Relaxed structures from a DFT study of interstitial B at the Σ9 (221)[1-10] symmetric tilt grain boundary in fluorite CoSi2

They can include metastable forms and reference structures, such as a clean host or a free molecule. Learned potentials proposed many of the starting structures, and made any amorphous part.

A periodic cell (84 Co and 168 Si atoms), relaxed in r2SCAN with the first 42 atoms held:
252
Lattice="11.276 0 0 0 11.276 0 0 0 24.9794" pbc="T T T"
Si 0.94 6.16 0.242
Si 4.698 6.16 0.242
Si 8.457 6.16 0.242
Co 2.819 4.987 0.597
Co 6.578 4.987 0.597
Co 10.336 4.987 0.597
Si 0.94 3.656 0.816
Si 4.698 3.656 0.816
Si 8.457 3.656 0.816
Si 2.819 9.243 1.074
Si 6.578 9.243 1.074
Si 10.336 9.243 1.074
Co 0.94 8.095 1.354
Co 4.698 8.095 1.354
Co 8.457 8.095 1.354
Si 2.819 6.859 1.876
Si 6.578 6.859 1.876
Si 10.336 6.859 1.876
Si 0.94 1.265 1.994
Si 4.698 1.265 1.994
Si 8.457 1.265 1.994
Si 0.94 6.903 22.986
Si 4.698 6.903 22.986
Si 8.457 6.903 22.986
Si 2.819 1.221 23.104
Si 6.578 1.221 23.104
Si 10.336 1.221 23.104
Co 0.94 2.457 23.626
Co 4.698 2.457 23.626
Co 8.457 2.457 23.626
Si 2.819 3.605 23.905
Si 6.578 3.605 23.905
Si 10.336 3.605 23.905
Si 0.94 9.294 24.164
Si 4.698 9.294 24.164
Si 8.457 9.294 24.164
Co 2.819 10.625 24.382
Co 6.578 10.625 24.382
Co 10.336 10.625 24.382
Si 0.94 0.522 24.738
Si 4.698 0.522 24.738
Si 8.457 0.522 24.738
Co 2.82 0 2.107
Co 6.579 0.004 2.101
Co 10.338 0.003 2.102
Si 2.82 4.382 2.748
Si 0.941 9.981 2.719
Si 4.699 9.982 2.719
Si 8.458 9.983 2.71
Si 6.578 4.382 2.75
Si 10.337 4.382 2.75
Co 0.943 3.134 3.11
Co 4.697 3.134 3.111
Co 8.458 3.135 3.116
Si 2.82 1.864 3.582
Si 6.578 1.871 3.573
Si 10.339 1.871 3.573
Si 0.94 7.496 3.615
Si 4.701 7.496 3.615
Si 8.458 7.492 3.611
Co 2.821 6.264 4.072
Co 6.579 6.264 4.077
Co 10.338 6.263 4.077
Si 2.823 10.653 4.415
Si 6.58 10.66 4.407
Si 10.342 10.659 4.408
Si 0.942 4.999 4.499
Si 4.7 4.999 4.499
Si 8.459 5 4.515
Co 0.94 9.407 4.887
Co 4.707 9.407 4.888
Co 8.46 9.405 4.871
Si 0.951 2.518 5.357
Si 4.697 2.518 5.357
Si 8.462 2.533 5.367
Si 6.585 8.145 5.396
Si 10.338 8.145 5.396
Si 2.824 8.15 5.383
Co 2.825 1.24 5.775
Co 6.577 1.261 5.76
Co 10.348 1.26 5.76
Si 8.462 0.011 6.181
Si 0.942 11.266 6.24
Si 4.708 11.267 6.241
Si 2.825 5.626 6.269
Si 6.584 5.635 6.275
Si 10.342 5.634 6.275
Co 0.944 4.372 6.721
Co 4.708 4.372 6.721
Co 8.463 4.386 6.753
Si 2.827 3.105 7.129
Si 6.587 3.109 7.139
Si 10.341 3.109 7.139
Si 0.944 8.751 7.099
Si 4.709 8.751 7.1
Si 8.464 8.756 7.077
Co 2.827 7.501 7.595
Co 6.598 7.497 7.625
Co 10.332 7.497 7.625
Si 2.829 0.603 7.996
Si 6.587 0.638 7.982
Si 10.347 0.639 7.982
Si 0.942 6.249 8.071
Si 4.714 6.249 8.071
Si 8.465 6.247 8.117
Co 8.468 10.658 8.349
Co 0.926 10.618 8.447
Co 4.733 10.618 8.447
Si 0.945 3.753 8.907
Si 4.713 3.753 8.907
Si 2.83 9.404 8.873
Si 6.6 9.383 8.898
Si 10.335 9.382 8.898
Si 8.468 3.798 8.953
Co 2.83 2.492 9.369
Co 6.614 2.5 9.397
Co 10.323 2.499 9.397
Si 0.946 1.251 9.721
Si 4.715 1.252 9.722
Si 8.468 1.214 9.777
Si 2.829 6.913 9.76
Si 6.621 6.92 9.808
Si 10.314 6.921 9.807
Co 0.945 5.633 10.338
Co 4.713 5.632 10.337
Si 8.469 10.021 10.425
Si 2.829 4.382 10.476
Si 6.578 4.367 10.519
Si 10.358 4.365 10.519
Co 8.469 5.668 10.534
Si 0.916 9.995 10.626
Si 4.746 9.995 10.626
Co 2.831 8.79 11.133
Co 6.747 8.737 11.269
Co 10.19 8.737 11.269
Si 0.932 7.638 11.411
Si 4.729 7.638 11.411
Si 6.62 1.932 11.645
Si 10.317 1.933 11.645
Si 2.83 2.008 11.68
Co 8.469 0.455 11.936
Co 0.976 0.652 11.861
Co 4.685 0.652 11.861
Si 2.83 10.743 12.217
Si 6.435 10.747 12.299
Si 10.502 10.747 12.3
Si 6.834 5.309 12.637
Si 10.109 5.309 12.637
Si 2.833 5.074 12.72
Co 8.47 7.038 12.705
Si 8.468 9.375 12.751
Co 0.926 6.225 13.076
Co 4.739 6.224 13.075
Si 2.832 7.541 13.303
Si 6.436 7.655 13.411
Si 10.504 7.656 13.41
Si 8.469 1.99 13.496
Si 0.921 2.062 13.518
Si 4.742 2.062 13.518
Co 6.649 3.262 13.738
Co 10.29 3.262 13.738
Co 2.831 3.155 13.87
Si 8.469 4.455 14.332
Si 0.948 4.394 14.361
Si 4.713 4.394 14.36
Si 2.831 10.024 14.45
Co 8.469 11.115 14.468
Co 0.929 0.028 14.572
Co 4.731 0.03 14.574
Si 6.522 10.009 14.575
Si 10.415 10.008 14.576
Si 6.612 1.327 15.147
Si 10.325 1.327 15.147
Si 8.469 6.967 15.116
Si 2.829 1.283 15.204
Si 0.975 6.867 15.238
Si 4.688 6.867 15.237
Co 2.831 8.143 15.575
Co 6.552 8.136 15.655
Co 10.384 8.135 15.655
Si 2.83 3.769 16.102
Si 6.59 3.789 16.065
Si 10.347 3.789 16.065
Si 0.989 9.411 16.092
Si 4.669 9.412 16.092
Si 8.467 9.366 16.119
Co 8.467 5.07 16.461
Co 0.945 4.997 16.558
Co 4.714 4.997 16.557
Si 0.945 0.622 16.896
Si 4.713 0.623 16.896
Si 8.467 0.597 16.885
Si 2.829 6.269 16.987
Si 6.575 6.273 17.005
Si 10.356 6.273 17.005
Co 6.609 1.871 17.318
Co 10.322 1.871 17.318
Co 2.827 1.858 17.374
Si 8.465 3.174 17.84
Si 0.94 3.113 17.869
Si 4.713 3.113 17.868
Si 2.828 8.748 17.85
Si 6.579 8.757 17.881
Si 10.352 8.757 17.882
Co 0.954 10.03 18.262
Co 4.699 10.031 18.261
Co 8.464 10.026 18.265
Si 2.825 0.003 18.723
Si 6.583 0.014 18.704
Si 10.344 0.014 18.704
Si 8.465 5.647 18.712
Si 0.945 5.641 18.753
Si 4.708 5.642 18.753
Co 2.825 6.893 19.212
Co 6.585 6.893 19.225
Co 10.342 6.892 19.226
Si 2.824 2.511 19.588
Si 6.589 2.511 19.559
Si 10.336 2.51 19.559
Si 0.946 8.165 19.628
Si 4.703 8.165 19.627
Si 8.462 8.161 19.632
Co 0.941 3.767 20.084
Co 4.707 3.767 20.083
Co 8.462 3.783 20.067
Si 0.943 10.645 20.483
Si 4.701 10.646 20.483
Si 8.46 10.649 20.482
Si 2.823 5.018 20.561
Si 6.582 5.021 20.566
Si 10.34 5.021 20.566
Co 2.821 0.632 20.913
Co 6.58 0.639 20.901
Co 10.339 0.639 20.901
Si 0.94 1.863 21.365
Si 4.701 1.863 21.365
Si 8.459 1.873 21.356
Si 2.822 7.508 21.402
Si 6.581 7.509 21.41
Si 10.338 7.509 21.41
Co 0.941 8.775 21.871
Co 4.7 8.775 21.87
Co 8.459 8.778 21.871
Si 8.459 4.342 22.249
Si 2.82 10.021 22.233
Si 6.578 10.028 22.228
Si 10.337 10.028 22.229
Si 0.939 4.343 22.256
Si 4.702 4.343 22.256
Co 2.82 5.637 22.868
Co 6.58 5.638 22.875
Co 10.336 5.638 22.875

A slab (1 B, 84 Co and 168 Si atoms), relaxed in r2SCAN with the first 42 atoms held:
253
Lattice="11.276 0 0 0 11.276 0 0 0 37.57" pbc="T T F"
Si 0.838 6.887 16.794
Si 4.597 6.887 16.794
Si 8.356 6.887 16.794
Si 2.748 1.218 16.913
Si 6.507 1.218 16.913
Si 10.266 1.218 16.913
Co 0.875 2.453 17.428
Co 4.633 2.453 17.428
Co 8.392 2.453 17.428
Si 2.754 3.601 17.701
Si 6.513 3.601 17.701
Si 10.271 3.601 17.701
Si 0.875 9.292 17.97
Si 4.634 9.292 17.97
Si 8.392 9.292 17.97
Co 2.731 10.625 18.199
Co 6.49 10.625 18.199
Co 10.249 10.625 18.199
Si 0.838 0.519 18.541
Si 4.596 0.519 18.541
Si 8.355 0.519 18.541
Si 1.045 6.157 19.025
Si 4.804 6.157 19.025
Si 8.562 6.157 19.025
Co 2.91 4.987 19.367
Co 6.669 4.987 19.367
Co 10.427 4.987 19.367
Si 1.008 3.654 19.596
Si 4.766 3.654 19.596
Si 8.525 3.654 19.596
Si 2.888 9.239 19.865
Si 6.646 9.239 19.865
Si 10.405 9.239 19.865
Co 1.008 8.091 20.138
Co 4.767 8.091 20.138
Co 8.525 8.091 20.138
Si 2.893 6.856 20.653
Si 6.652 6.856 20.653
Si 10.41 6.856 20.653
Si 1.044 1.249 20.772
Si 4.803 1.249 20.772
Si 8.562 1.249 20.772
B 2.745 6.567 5.924
Si 2.747 4.705 6.29
Si 6.468 5.075 6.507
Si 10.3 5.074 6.507
Co 0.973 6.322 6.753
Co 4.519 6.323 6.752
Co 8.383 6.329 6.824
Si 6.459 7.472 7.295
Si 10.31 7.469 7.296
Si 0.836 1.893 7.38
Si 4.657 1.894 7.379
Si 8.384 1.923 7.363
Si 2.747 7.825 7.35
Co 2.745 3.052 7.65
Co 6.499 3.158 7.674
Co 10.267 3.158 7.676
Si 0.89 4.412 8.08
Si 4.599 4.413 8.08
Si 8.383 4.426 8.093
Si 2.745 10.077 8.123
Si 6.507 10.035 8.152
Si 10.259 10.036 8.154
Co 0.852 11.244 8.546
Co 4.637 11.245 8.546
Co 8.382 11.248 8.523
Si 2.745 1.23 9.004
Si 6.51 1.255 8.994
Si 10.255 1.255 8.995
Si 0.885 6.9 8.988
Si 4.608 6.9 8.987
Si 8.384 6.904 9.009
Co 2.745 8.143 9.535
Co 6.498 8.135 9.47
Co 10.269 8.134 9.468
Si 2.745 3.735 9.856
Si 6.499 3.775 9.873
Si 10.267 3.775 9.875
Si 0.866 9.399 9.906
Si 4.622 9.4 9.905
Si 8.383 9.388 9.882
Co 0.885 5.018 10.298
Co 4.602 5.018 10.298
Co 8.382 5.024 10.325
Si 8.38 0.619 10.74
Si 0.857 0.62 10.751
Si 4.627 0.62 10.751
Si 2.742 6.261 10.821
Si 6.488 6.253 10.787
Si 10.274 6.253 10.786
Co 2.741 1.871 11.202
Co 6.503 1.891 11.197
Co 10.255 1.89 11.198
Si 0.866 3.138 11.648
Si 4.615 3.138 11.649
Si 8.378 3.14 11.655
Si 2.74 8.772 11.716
Si 6.496 8.762 11.683
Si 10.259 8.761 11.682
Co 0.853 10.027 12.111
Co 4.627 10.027 12.111
Co 8.378 10.021 12.094
Si 6.503 0.005 12.515
Si 10.252 0.004 12.515
Si 0.867 5.633 12.534
Si 4.611 5.633 12.534
Si 8.376 5.639 12.546
Si 2.739 11.274 12.527
Co 2.738 6.885 13.039
Co 6.491 6.879 13.015
Co 10.261 6.879 13.014
Si 2.737 2.515 13.407
Si 6.496 2.519 13.409
Si 10.254 2.519 13.41
Si 8.374 8.149 13.431
Si 0.856 8.153 13.442
Si 4.616 8.153 13.442
Co 0.857 3.772 13.883
Co 4.614 3.771 13.883
Co 8.373 3.774 13.886
Si 0.858 10.639 14.316
Si 4.618 10.638 14.316
Si 8.376 10.634 14.308
Si 2.734 5.016 14.368
Si 6.491 5.016 14.363
Si 10.252 5.016 14.362
Co 2.738 0.629 14.723
Co 6.499 0.628 14.717
Co 10.253 0.627 14.717
Si 0.857 1.861 15.166
Si 4.617 1.861 15.167
Si 8.375 1.862 15.166
Si 2.726 7.503 15.22
Si 6.485 7.501 15.207
Si 10.244 7.501 15.207
Co 0.849 8.763 15.688
Co 4.612 8.763 15.688
Co 8.368 8.76 15.681
Si 2.733 10.015 16.048
Si 6.493 10.016 16.047
Si 10.247 10.016 16.047
Si 0.854 4.339 16.058
Si 4.612 4.34 16.058
Si 8.371 4.34 16.059
Co 2.721 5.629 16.675
Co 6.481 5.629 16.666
Co 10.239 5.629 16.666
Co 2.921 11.267 20.9
Co 6.681 11.267 20.899
Co 10.438 11.267 20.899
Si 2.909 4.378 21.518
Si 6.668 4.378 21.517
Si 10.427 4.378 21.517
Si 1.031 9.977 21.507
Si 4.79 9.978 21.506
Si 8.549 9.977 21.507
Co 1.033 3.125 21.88
Co 4.791 3.125 21.88
Co 8.55 3.125 21.88
Si 2.918 1.865 22.352
Si 6.676 1.865 22.352
Si 10.435 1.865 22.352
Si 1.027 7.5 22.4
Si 4.785 7.5 22.4
Si 8.544 7.5 22.4
Co 2.907 6.266 22.849
Co 6.665 6.266 22.849
Co 10.424 6.266 22.849
Si 1.029 5 23.25
Si 4.788 5 23.25
Si 8.547 5 23.25
Si 2.913 10.656 23.202
Si 6.672 10.656 23.202
Si 10.431 10.656 23.202
Co 1.035 9.411 23.681
Co 4.794 9.411 23.681
Co 8.552 9.411 23.681
Si 1.037 2.518 24.127
Si 4.796 2.518 24.127
Si 8.555 2.518 24.127
Si 2.914 8.159 24.156
Si 6.673 8.158 24.156
Si 10.431 8.158 24.156
Co 2.917 1.25 24.541
Co 6.675 1.25 24.541
Co 10.434 1.25 24.541
Si 1.038 0.005 25.013
Si 4.796 0.004 25.013
Si 8.555 0.004 25.013
Si 2.917 5.641 25.049
Si 6.675 5.641 25.049
Si 10.434 5.641 25.049
Co 1.038 4.392 25.461
Co 4.797 4.392 25.461
Co 8.556 4.392 25.461
Si 2.918 3.133 25.869
Si 6.677 3.133 25.869
Si 10.436 3.133 25.869
Si 1.039 8.776 25.915
Si 4.798 8.777 25.915
Si 8.556 8.776 25.915
Co 2.919 7.52 26.369
Co 6.678 7.52 26.368
Co 10.437 7.52 26.368
Si 2.921 0.628 26.764
Si 6.679 0.627 26.764
Si 10.438 0.627 26.764
Si 1.041 6.26 26.826
Si 4.799 6.26 26.826
Si 8.558 6.259 26.826
Co 1.043 10.671 27.237
Co 4.801 10.671 27.237
Co 8.56 10.671 27.237
Si 1.044 3.762 27.669
Si 4.802 3.762 27.669
Si 8.561 3.762 27.669
Si 2.923 9.417 27.672
Si 6.681 9.417 27.672
Si 10.44 9.417 27.672
Co 2.924 2.511 28.079
Co 6.683 2.511 28.079
Co 10.441 2.511 28.079
Si 1.045 1.272 28.56
Si 4.804 1.272 28.56
Si 8.563 1.272 28.56
Si 2.922 6.89 28.573
Si 6.681 6.89 28.573
Si 10.44 6.89 28.573
Co 1.043 5.612 29.04
Co 4.802 5.612 29.04
Co 8.56 5.612 29.04
Si 2.923 4.409 29.41
Si 6.682 4.409 29.41
Si 10.44 4.409 29.41
Si 1.044 10.065 29.468
Si 4.803 10.065 29.468
Si 8.561 10.065 29.468
Co 2.923 8.789 29.865
Co 6.682 8.789 29.865
Co 10.441 8.789 29.865
Si 1.045 7.571 30.193
Si 4.803 7.571 30.193
Si 8.562 7.571 30.193
Si 2.924 1.878 30.251
Si 6.683 1.879 30.251
Si 10.442 1.879 30.251
Co 1.045 0.691 30.763
Co 4.803 0.691 30.763
Co 8.562 0.692 30.763
Si 2.925 10.664 31.075
Si 6.683 10.664 31.075
Si 10.442 10.664 31.075

A slab (1 B, 84 Co and 168 Si atoms), relaxed in r2SCAN with the first 42 atoms held:
253
Lattice="11.276 0 0 0 11.276 0 0 0 37.57" pbc="T T F"
Si 0.838 6.887 16.794
Si 4.597 6.887 16.794
Si 8.356 6.887 16.794
Si 2.748 1.218 16.913
Si 6.507 1.218 16.913
Si 10.266 1.218 16.913
Co 0.875 2.453 17.428
Co 4.633 2.453 17.428
Co 8.392 2.453 17.428
Si 2.754 3.601 17.701
Si 6.513 3.601 17.701
Si 10.271 3.601 17.701
Si 0.875 9.292 17.97
Si 4.634 9.292 17.97
Si 8.392 9.292 17.97
Co 2.731 10.625 18.199
Co 6.49 10.625 18.199
Co 10.249 10.625 18.199
Si 0.838 0.519 18.541
Si 4.596 0.519 18.541
Si 8.355 0.519 18.541
Si 1.045 6.157 19.025
Si 4.804 6.157 19.025
Si 8.562 6.157 19.025
Co 2.91 4.987 19.367
Co 6.669 4.987 19.367
Co 10.427 4.987 19.367
Si 1.008 3.654 19.596
Si 4.766 3.654 19.596
Si 8.525 3.654 19.596
Si 2.888 9.239 19.865
Si 6.646 9.239 19.865
Si 10.405 9.239 19.865
Co 1.008 8.091 20.138
Co 4.767 8.091 20.138
Co 8.525 8.091 20.138
Si 2.893 6.856 20.653
Si 6.652 6.856 20.653
Si 10.41 6.856 20.653
Si 1.044 1.249 20.772
Si 4.803 1.249 20.772
Si 8.562 1.249 20.772
Si 2.659 5.074 6.5
Si 6.46 5.078 6.548
Si 10.112 5.228 6.572
Si 7.183 8.587 6.65
Co 4.562 6.332 6.811
Co 0.791 6.391 6.86
Co 8.184 6.583 7.004
Si 2.694 7.559 7.308
Si 10.221 7.666 7.313
Si 0.807 1.967 7.369
Si 4.587 1.951 7.383
Si 8.356 1.978 7.4
B 6.233 6.988 7.556
Co 2.692 3.175 7.683
Co 6.466 3.18 7.708
Co 10.202 3.253 7.688
Si 4.557 4.42 8.106
Si 0.822 4.472 8.11
Si 8.319 4.476 8.139
Si 2.721 10.049 8.146
Si 10.283 10.016 8.163
Si 6.467 10.175 8.173
Co 0.847 0.011 8.532
Co 4.584 0.016 8.548
Co 8.412 0.005 8.532
Si 2.711 1.281 8.994
Si 6.493 1.284 8.984
Si 10.26 1.308 8.973
Si 4.608 6.899 8.996
Si 0.874 6.921 9.055
Si 8.484 6.897 9.179
Co 6.561 8.1 9.213
Co 2.773 8.151 9.507
Co 10.301 8.146 9.572
Si 4.654 9.385 9.837
Si 2.732 3.774 9.895
Si 6.488 3.777 9.918
Si 10.256 3.779 9.914
Si 0.89 9.425 9.893
Si 8.398 9.414 9.878
Co 0.863 5.021 10.348
Co 4.609 5.037 10.327
Co 8.376 5.009 10.378
Si 8.38 0.623 10.745
Si 0.859 0.624 10.751
Si 4.611 0.627 10.751
Si 2.73 6.263 10.813
Si 6.491 6.279 10.761
Si 10.278 6.246 10.852
Co 2.736 1.882 11.208
Co 6.496 1.867 11.199
Co 10.253 1.875 11.196
Si 6.512 8.741 11.575
Si 0.855 3.131 11.665
Si 4.614 3.139 11.652
Si 8.371 3.12 11.671
Si 2.736 8.765 11.708
Si 10.262 8.775 11.74
Co 0.867 10.034 12.113
Co 4.646 9.993 12.053
Co 8.361 10.012 12.082
Si 2.763 11.266 12.512
Si 6.496 11.265 12.518
Si 10.246 11.272 12.521
Si 0.861 5.638 12.574
Si 4.615 5.64 12.552
Si 8.381 5.639 12.582
Co 2.739 6.884 13.035
Co 6.497 6.901 12.979
Co 10.256 6.886 13.056
Si 2.737 2.517 13.417
Si 6.494 2.518 13.412
Si 10.254 2.512 13.414
Si 0.86 8.157 13.45
Si 4.62 8.152 13.431
Si 8.369 8.159 13.444
Co 0.855 3.765 13.895
Co 4.616 3.772 13.885
Co 8.372 3.764 13.896
Si 6.492 5.026 14.35
Si 0.861 10.638 14.322
Si 4.622 10.626 14.285
Si 8.373 10.632 14.297
Si 2.735 5.013 14.37
Si 10.25 5.011 14.38
Co 2.746 0.619 14.712
Co 6.492 0.624 14.713
Co 10.254 0.621 14.719
Si 0.861 1.852 15.17
Si 4.617 1.859 15.168
Si 8.373 1.852 15.172
Si 2.729 7.503 15.22
Si 6.485 7.502 15.193
Si 10.242 7.507 15.231
Co 0.854 8.765 15.691
Co 4.612 8.762 15.679
Co 8.365 8.764 15.688
Si 2.738 10.015 16.049
Si 6.489 10.017 16.046
Si 10.247 10.014 16.05
Si 0.854 4.339 16.065
Si 4.613 4.34 16.059
Si 8.37 4.339 16.065
Co 2.72 5.629 16.671
Co 6.481 5.63 16.654
Co 10.239 5.63 16.678
Co 2.921 11.267 20.899
Co 6.679 11.266 20.904
Co 10.44 11.266 20.901
Si 2.91 4.378 21.517
Si 6.668 4.378 21.517
Si 10.427 4.378 21.517
Si 1.031 9.977 21.507
Si 4.79 9.977 21.507
Si 8.548 9.977 21.507
Co 1.033 3.124 21.88
Co 4.792 3.125 21.88
Co 8.55 3.125 21.88
Si 2.918 1.865 22.352
Si 6.677 1.865 22.353
Si 10.435 1.865 22.352
Si 1.027 7.499 22.4
Si 4.786 7.499 22.399
Si 8.544 7.5 22.399
Co 2.907 6.265 22.849
Co 6.666 6.265 22.849
Co 10.425 6.265 22.849
Si 1.03 4.999 23.25
Si 2.914 10.655 23.202
Si 6.672 10.655 23.203
Si 10.431 10.655 23.202
Si 4.788 4.999 23.25
Si 8.547 4.999 23.25
Co 1.036 9.409 23.681
Co 4.794 9.409 23.681
Co 8.553 9.409 23.681
Si 1.038 2.517 24.127
Si 4.796 2.517 24.127
Si 8.555 2.517 24.127
Si 2.914 8.157 24.156
Si 6.673 8.157 24.156
Si 10.432 8.157 24.156
Co 2.917 1.249 24.541
Co 6.676 1.249 24.541
Co 10.434 1.249 24.541
Si 1.038 0.003 25.013
Si 4.797 0.003 25.013
Si 8.555 0.004 25.013
Si 2.917 5.639 25.049
Si 6.676 5.639 25.049
Si 10.434 5.639 25.049
Co 1.039 4.391 25.461
Co 4.797 4.391 25.461
Co 8.556 4.391 25.461
Si 2.919 3.132 25.868
Si 6.677 3.132 25.869
Si 10.436 3.132 25.869
Si 1.039 8.775 25.915
Si 4.798 8.775 25.915
Si 8.557 8.775 25.915
Co 2.92 7.518 26.369
Co 6.678 7.518 26.368
Co 10.437 7.518 26.369
Si 2.921 0.626 26.764
Si 6.68 0.626 26.764
Si 10.439 0.626 26.764
Si 1.041 6.258 26.826
Si 4.8 6.258 26.826
Si 8.558 6.258 26.826
Co 1.044 10.669 27.237
Co 4.802 10.669 27.237
Co 8.561 10.669 27.237
Si 1.044 3.76 27.669
Si 4.803 3.76 27.669
Si 8.561 3.76 27.669
Si 2.924 9.416 27.672
Si 6.682 9.416 27.672
Si 10.441 9.416 27.672
Co 2.925 2.51 28.079
Co 6.684 2.51 28.079
Co 10.442 2.51 28.079
Si 1.046 1.27 28.56
Si 4.805 1.27 28.56
Si 8.563 1.27 28.56
Si 2.923 6.888 28.573
Si 6.682 6.888 28.573
Si 10.44 6.888 28.573
Co 1.044 5.61 29.04
Co 4.802 5.61 29.04
Co 8.561 5.61 29.04
Si 2.924 4.407 29.41
Si 6.682 4.407 29.41
Si 10.441 4.407 29.41
Si 1.045 10.063 29.468
Si 4.803 10.063 29.468
Si 8.562 10.063 29.468
Co 2.924 8.787 29.865
Co 6.683 8.788 29.865
Co 10.441 8.787 29.865
Si 1.045 7.57 30.193
Si 4.804 7.57 30.192
Si 8.563 7.57 30.192
Si 2.925 1.877 30.25
Si 6.684 1.877 30.251
Si 10.442 1.877 30.25
Co 1.045 0.69 30.763
Co 4.804 0.69 30.763
Co 8.563 0.69 30.763
Si 2.925 10.662 31.075
Si 6.684 10.662 31.075
Si 10.443 10.662 31.075
